Relaxed structures from a DFT study of Sb on Si's site at the extrinsic stacking fault on (111) in Si (Fd-3m)

They can include metastable forms, forms that only their symmetry keeps from distorting, and reference structures, such as a clean host or a free molecule. Many lattices were held, and may come from another functional. Learned potentials proposed many of the starting structures, and made any amorphous part.

A periodic cell with the fault and a point defect at one site (1 Sb and 239 Si atoms), relaxed in r2SCAN:
240
Lattice="11.54 -6.6626 0 0 13.3252 0 0 0 31.4439" pbc="T T T"
Si 9.595 -3.324 2.333
Si 3.847 -0.195 2.27
Si 7.698 -0.003 2.331
Si 11.523 0.014 2.333
Si 9.638 3.339 2.333
Si 1.755 3.429 2.27
Si 5.939 3.429 2.27
Si 3.847 6.668 2.331
Si 7.711 6.677 2.333
Si 11.536 6.66 2.331
Si 1.92 9.971 2.333
Si 5.774 9.971 2.333
Si 11.493 -4.452 3.132
Si 7.693 -4.442 3.128
Si 5.803 -1.146 3.132
Si 9.616 -1.11 3.126
Sb 3.847 2.221 3.122
Si 7.741 2.21 3.132
Si 1.909 5.598 3.132
Si 5.785 5.598 3.132
Si 9.618 5.552 3.127
Si 0 8.883 3.128
Si 3.847 8.883 3.127
Si 1.891 12.178 3.132
Si 7.694 -4.442 5.483
Si 11.534 -4.435 5.488
Si 5.768 -1.119 5.487
Si 9.612 -1.108 5.481
Si 7.7 2.227 5.487
Si 1.915 5.555 5.488
Si 5.779 5.555 5.487
Si 9.622 5.555 5.482
Si 0 8.883 5.483
Si 3.847 8.878 5.481
Si 1.926 12.206 5.488
Si 3.847 2.221 5.685
Si 7.695 -2.224 6.27
Si 11.533 -2.217 6.272
Si 1.89 1.091 6.3
Si 5.804 1.091 6.3
Si 9.62 1.11 6.27
Si 7.7 4.445 6.272
Si 11.539 4.439 6.27
Si 3.847 4.481 6.3
Si 1.922 7.776 6.27
Si 5.771 7.775 6.27
Si 9.614 7.772 6.27
Si 3.847 11.096 6.272
Si 9.616 -5.552 8.626
Si 7.694 -2.222 8.626
Si 11.538 -2.219 8.627
Si 9.618 1.111 8.626
Si 7.696 4.443 8.627
Si 1.923 7.774 8.626
Si 5.771 7.774 8.626
Si 0 11.103 8.626
Si 3.847 11.102 8.627
Si 1.913 1.104 8.651
Si 5.781 1.104 8.651
Si 3.847 4.454 8.651
Si 5.771 -3.332 9.409
Si 9.616 -3.332 9.41
Si 3.847 -0.004 9.411
Si 7.704 -0.006 9.421
Si 1.92 3.333 9.412
Si 5.774 3.334 9.412
Si 9.618 3.331 9.41
Si 0.001 6.663 9.409
Si 3.847 6.675 9.421
Si 7.694 6.663 9.41
Si 11.53 6.656 9.422
Si 1.923 9.994 9.409
Si 5.77 -3.331 11.763
Si 9.616 -3.331 11.763
Si 3.847 -0.001 11.765
Si 7.697 -0.002 11.771
Si 1.922 3.332 11.765
Si 5.772 3.332 11.765
Si 9.618 3.332 11.763
Si 0 6.663 11.763
Si 3.847 6.667 11.771
Si 7.694 6.663 11.763
Si 11.537 6.661 11.771
Si 1.924 9.994 11.763
Si 7.693 -4.441 12.55
Si 3.847 2.221 12.548
Si 0 8.884 12.55
Si 11.539 -4.442 12.551
Si 1.923 -1.111 12.55
Si 5.771 -1.111 12.55
Si 9.619 -1.112 12.554
Si 7.695 2.221 12.55
Si 1.923 5.554 12.551
Si 5.771 5.554 12.551
Si 9.615 5.551 12.554
Si 3.847 8.887 12.553
Si 7.693 -4.441 14.923
Si 1.923 -1.111 14.923
Si 5.77 -1.111 14.923
Si 9.618 -1.111 14.925
Si 0 2.221 14.923
Si 3.847 2.221 14.921
Si 7.694 2.222 14.923
Si 1.923 5.553 14.923
Si 5.771 5.553 14.923
Si 9.616 5.552 14.926
Si 0 8.884 14.923
Si 3.847 8.885 14.925
Si 5.77 -3.331 15.71
Si 9.617 -3.331 15.711
Si 0.001 0 15.709
Si 3.847 0 15.708
Si 7.693 0 15.709
Si 1.924 3.331 15.709
Si 5.77 3.332 15.709
Si 9.617 3.331 15.711
Si 0 6.663 15.711
Si 3.847 6.663 15.709
Si 7.693 6.663 15.711
Si 1.923 9.994 15.71
Si 5.77 -3.331 18.061
Si 9.617 -3.331 18.061
Si 0 0 18.061
Si 3.847 0 18.059
Si 7.694 0 18.06
Si 1.924 3.331 18.06
Si 5.77 3.332 18.06
Si 9.617 3.331 18.061
Si 0 6.663 18.061
Si 3.847 6.663 18.06
Si 7.693 6.663 18.061
Si 1.923 9.994 18.061
Si 9.617 -5.552 18.847
Si 3.847 -2.22 18.846
Si 7.694 -2.221 18.847
Si 1.924 1.111 18.846
Si 5.77 1.111 18.845
Si 9.617 1.11 18.847
Si 0 4.442 18.847
Si 3.847 4.442 18.846
Si 7.693 4.442 18.847
Si 1.924 7.773 18.847
Si 5.77 7.773 18.847
Si 0 11.105 18.847
Si 9.616 -5.552 21.22
Si 3.847 -2.22 21.22
Si 7.694 -2.221 21.219
Si 1.924 1.111 21.218
Si 5.77 1.111 21.218
Si 9.617 1.11 21.22
Si 0.001 4.441 21.22
Si 3.847 4.441 21.218
Si 7.693 4.442 21.22
Si 1.924 7.774 21.22
Si 5.77 7.774 21.219
Si 0 11.104 21.22
Si 5.77 -3.331 22.006
Si 9.617 -3.332 22.007
Si 0.001 0 22.004
Si 3.847 0.001 22.007
Si 7.693 0 22.004
Si 1.924 3.331 22.007
Si 5.77 3.331 22.007
Si 9.617 3.331 22.007
Si 0.001 6.663 22.007
Si 3.847 6.662 22.004
Si 7.693 6.663 22.007
Si 1.923 9.994 22.007
Si 5.77 -3.331 24.359
Si 9.617 -3.332 24.36
Si 0.001 0 24.356
Si 3.847 0 24.36
Si 7.692 0.001 24.356
Si 1.924 3.331 24.36
Si 5.77 3.331 24.36
Si 9.617 3.331 24.36
Si 0 6.663 24.36
Si 3.847 6.661 24.356
Si 7.693 6.663 24.36
Si 1.923 9.994 24.359
Si 7.693 -4.442 25.142
Si 1.923 -1.11 25.141
Si 5.77 -1.11 25.141
Si 9.615 -1.109 25.138
Si 0.001 2.22 25.142
Si 3.847 2.221 25.144
Si 7.693 2.22 25.141
Si 1.924 5.552 25.142
Si 5.769 5.552 25.141
Si 9.619 5.553 25.138
Si 0 8.883 25.142
Si 3.847 8.881 25.137
Si 7.694 -4.442 27.497
Si 11.539 -4.441 27.496
Si 5.77 -1.112 27.496
Si 9.611 -1.107 27.49
Si 3.847 2.221 27.5
Si 7.695 2.221 27.496
Si 1.923 5.553 27.496
Si 5.771 5.553 27.496
Si 9.622 5.555 27.49
Si 0 8.883 27.497
Si 3.847 8.877 27.49
Si 1.923 12.213 27.496
Si 9.617 -5.552 28.28
Si 7.693 -2.221 28.28
Si 11.533 -2.217 28.267
Si 1.923 1.11 28.279
Si 5.771 1.11 28.279
Si 9.617 1.111 28.28
Si 3.847 4.443 28.279
Si 7.7 4.446 28.267
Si 1.923 7.773 28.28
Si 5.771 7.773 28.28
Si 0.001 11.104 28.28
Si 3.847 11.096 28.267
Si 9.615 -5.551 30.635
Si 7.693 -2.224 30.635
Si 11.522 -2.21 30.618
Si 1.915 1.106 30.636
Si 5.779 1.105 30.635
Si 9.619 1.112 30.635
Si 3.847 4.452 30.635
Si 7.711 4.452 30.618
Si 1.921 7.774 30.635
Si 5.773 7.774 30.635
Si 0 11.102 30.635
Si 3.847 11.084 30.618
Si 5.772 -3.333 31.421
Si 9.615 -3.332 31.421
Si 3.847 -0.018 31.377
Si 7.7 -0.004 31.42
Si 1.908 3.341 31.377
Si 5.786 3.34 31.377
Si 9.619 3.331 31.421
Si -0.001 6.665 31.421
Si 3.847 6.671 31.42
Si 7.694 6.665 31.421
Si 11.534 6.659 31.421
Si 1.922 9.992 31.421

A periodic cell with the fault and a point defect at one site (1 Sb and 239 Si atoms), relaxed in r2SCAN:
240
Lattice="11.54 -6.6626 0 0 13.3252 0 0 0 31.4439" pbc="T T T"
Si 5.765 -3.329 2.341
Si 9.608 -3.329 2.347
Si 3.854 0.006 2.347
Si 7.694 0 2.343
Si 1.932 3.334 2.347
Si 5.775 3.334 2.341
Si 9.619 3.322 2.347
Si 0 6.657 2.341
Si 3.847 6.662 2.343
Si 7.686 6.668 2.347
Si 1.922 9.984 2.347
Si 0 -0.001 2.546
Si 7.687 -4.438 3.131
Si 5.773 -1.111 3.13
Si 9.616 -1.108 3.13
Si 3.854 2.224 3.131
Si 7.692 2.219 3.13
Si 1.924 5.554 3.13
Si 5.767 5.552 3.13
Si 0 8.875 3.132
Si 3.849 8.881 3.13
Si 1.957 -1.13 3.159
Si 0 2.259 3.159
Si 9.583 5.532 3.159
Si 7.691 -4.44 5.486
Si 1.934 -1.117 5.51
Si 5.771 -1.11 5.486
Si 9.616 -1.11 5.486
Si 0 2.233 5.509
Si 3.85 2.222 5.486
Si 7.693 2.22 5.486
Si 9.606 5.546 5.51
Si 1.924 5.553 5.486
Si 5.77 5.552 5.486
Si 0 8.88 5.487
Si 3.847 8.882 5.486
Si 9.613 -5.551 6.271
Si 3.857 -2.227 6.282
Si 7.694 -2.22 6.27
Si 1.927 1.112 6.271
Si 5.771 1.11 6.27
Si 9.616 1.11 6.27
Si 3.847 4.442 6.27
Si 7.683 4.435 6.283
Si 0 4.453 6.282
Si 1.925 7.772 6.27
Si 5.77 7.772 6.27
Si 0 11.1 6.272
Si 9.616 -5.551 8.626
Si 3.85 -2.223 8.634
Si 7.693 -2.221 8.625
Si 1.925 1.111 8.626
Si 5.77 1.111 8.625
Si 9.617 1.11 8.625
Si 0 4.446 8.634
Si 3.847 4.442 8.625
Si 7.69 4.44 8.634
Si 1.924 7.773 8.625
Si 5.77 7.773 8.625
Si 0.001 11.103 8.627
Si 5.773 -3.333 9.412
Si 9.616 -3.33 9.409
Si 0 0 9.406
Si 3.848 0 9.409
Si 7.693 0 9.408
Si 1.924 3.332 9.409
Si 5.768 3.33 9.412
Si 9.617 3.33 9.409
Si 0 6.666 9.412
Si 3.847 6.663 9.408
Si 7.693 6.663 9.409
Si 1.924 9.993 9.41
Si 5.771 -3.331 11.764
Si 9.616 -3.331 11.762
Si 0 0 11.759
Si 3.847 0.001 11.762
Si 7.693 0 11.761
Si 1.924 3.331 11.762
Si 5.77 3.331 11.764
Si 9.618 3.331 11.762
Si 0 6.664 11.764
Si 3.847 6.663 11.761
Si 7.694 6.664 11.762
Si 1.923 9.994 11.762
Si 7.694 -4.441 12.55
Si 1.923 -1.11 12.547
Si 5.77 -1.11 12.548
Si 9.616 -1.11 12.548
Si 0 2.221 12.547
Si 3.847 2.221 12.55
Si 7.694 2.221 12.548
Si 1.924 5.552 12.548
Si 5.77 5.553 12.548
Si 9.617 5.553 12.547
Si 0 8.884 12.55
Si 3.847 8.884 12.548
Si 7.694 -4.441 14.922
Si 1.924 -1.11 14.92
Si 5.77 -1.11 14.921
Si 9.617 -1.11 14.921
Si 0 2.221 14.92
Si 3.847 2.221 14.922
Si 7.694 2.221 14.921
Si 1.923 5.553 14.921
Si 5.77 5.553 14.921
Si 9.617 5.553 14.92
Si 0 8.884 14.922
Si 3.847 8.884 14.921
Si 5.77 -3.331 15.708
Si 9.617 -3.331 15.707
Si 0 0 15.707
Si 3.846 0.001 15.707
Si 7.693 0 15.708
Si 1.923 3.331 15.707
Si 5.77 3.332 15.708
Si 9.617 3.332 15.707
Si 0 6.663 15.708
Si 3.847 6.663 15.708
Si 7.694 6.663 15.707
Si 1.923 9.995 15.707
Si 5.771 -3.331 18.059
Si 9.617 -3.331 18.058
Si 0 0 18.058
Si 3.846 0 18.058
Si 7.693 0 18.059
Si 1.923 3.331 18.058
Si 5.769 3.331 18.059
Si 9.617 3.332 18.058
Si 0 6.664 18.059
Si 3.847 6.663 18.059
Si 7.694 6.663 18.058
Si 1.923 9.995 18.058
Si 9.617 -5.552 18.845
Si 3.847 -2.221 18.843
Si 7.694 -2.22 18.845
Si 1.923 1.111 18.845
Si 5.77 1.11 18.845
Si 9.616 1.111 18.845
Si 0 4.442 18.843
Si 3.846 4.442 18.844
Si 7.693 4.442 18.843
Si 1.924 7.774 18.845
Si 5.77 7.773 18.844
Si 0 11.105 18.845
Si 9.617 -5.552 21.218
Si 3.846 -2.22 21.214
Si 7.694 -2.22 21.217
Si 1.923 1.111 21.218
Si 5.77 1.11 21.217
Si 9.616 1.111 21.218
Si 0 4.441 21.214
Si 3.846 4.442 21.217
Si 7.694 4.443 21.214
Si 1.924 7.774 21.217
Si 5.77 7.773 21.217
Si 0 11.105 21.218
Si 5.768 -3.33 22
Si 9.618 -3.331 22.004
Si 0 0 22.006
Si 3.846 -0.001 22.003
Si 7.693 0 22.005
Si 1.922 3.332 22.003
Si 5.772 3.333 22
Si 9.616 3.332 22.004
Si 0 6.661 22
Si 3.847 6.663 22.004
Si 7.694 6.662 22.003
Si 1.924 9.995 22.003
Si 5.765 -3.328 24.351
Si 9.616 -3.33 24.356
Si 0 0 24.361
Si 3.848 0 24.356
Si 7.694 0 24.358
Si 1.924 3.332 24.356
Si 5.775 3.334 24.351
Si 9.616 3.33 24.356
Si 0 6.657 24.351
Si 3.847 6.663 24.358
Si 7.692 6.663 24.356
Si 1.924 9.993 24.356
Si 7.687 -4.438 25.127
Si 1.924 -1.111 25.139
Si 5.77 -1.11 25.14
Si 9.617 -1.11 25.14
Si 0 2.222 25.139
Si 3.853 2.225 25.127
Si 7.694 2.221 25.14
Si 1.924 5.552 25.14
Si 5.77 5.552 25.14
Si 9.616 5.552 25.139
Si 0 8.876 25.127
Si 3.847 8.883 25.14
Si 7.676 -4.432 27.478
Si 1.933 -1.116 27.495
Si 5.773 -1.109 27.494
Si 9.615 -1.109 27.495
Si 0 2.231 27.496
Si 3.865 2.231 27.477
Si 7.694 2.218 27.495
Si 9.608 5.547 27.496
Si 1.926 5.553 27.495
Si 5.768 5.553 27.495
Si 0 8.862 27.477
Si 3.847 8.881 27.495
Si 9.601 -5.544 28.238
Si 1.94 1.119 28.237
Si 0 11.086 28.237
Si 3.854 -2.225 28.28
Si 7.693 -2.219 28.28
Si 5.772 1.11 28.28
Si 9.615 1.109 28.28
Si 0 4.449 28.28
Si 3.847 4.444 28.28
Si 7.686 4.438 28.28
Si 1.925 7.771 28.28
Si 5.768 7.772 28.28
Si 9.448 -5.455 30.574
Si 3.852 -2.224 30.634
Si 7.676 -2.206 30.636
Si 5.791 1.118 30.636
Si 9.613 1.088 30.636
Si 2.092 1.207 30.573
Si 0 4.446 30.634
Si 7.689 4.439 30.634
Si 3.864 4.456 30.636
Si 1.927 7.751 30.636
Si 5.749 7.781 30.636
Si 0 10.909 30.573
Si 5.77 -3.331 31.43
Si 9.602 -3.285 31.436
Sb 0 -0.001 31.426
Si 3.894 -0.011 31.436
Si 7.694 0 31.432
Si 5.77 3.331 31.43
Si 9.584 3.295 31.436
Si 1.938 3.377 31.436
Si 0 6.662 31.43
Si 3.847 6.662 31.431
Si 7.646 6.652 31.436
Si 1.956 9.958 31.436
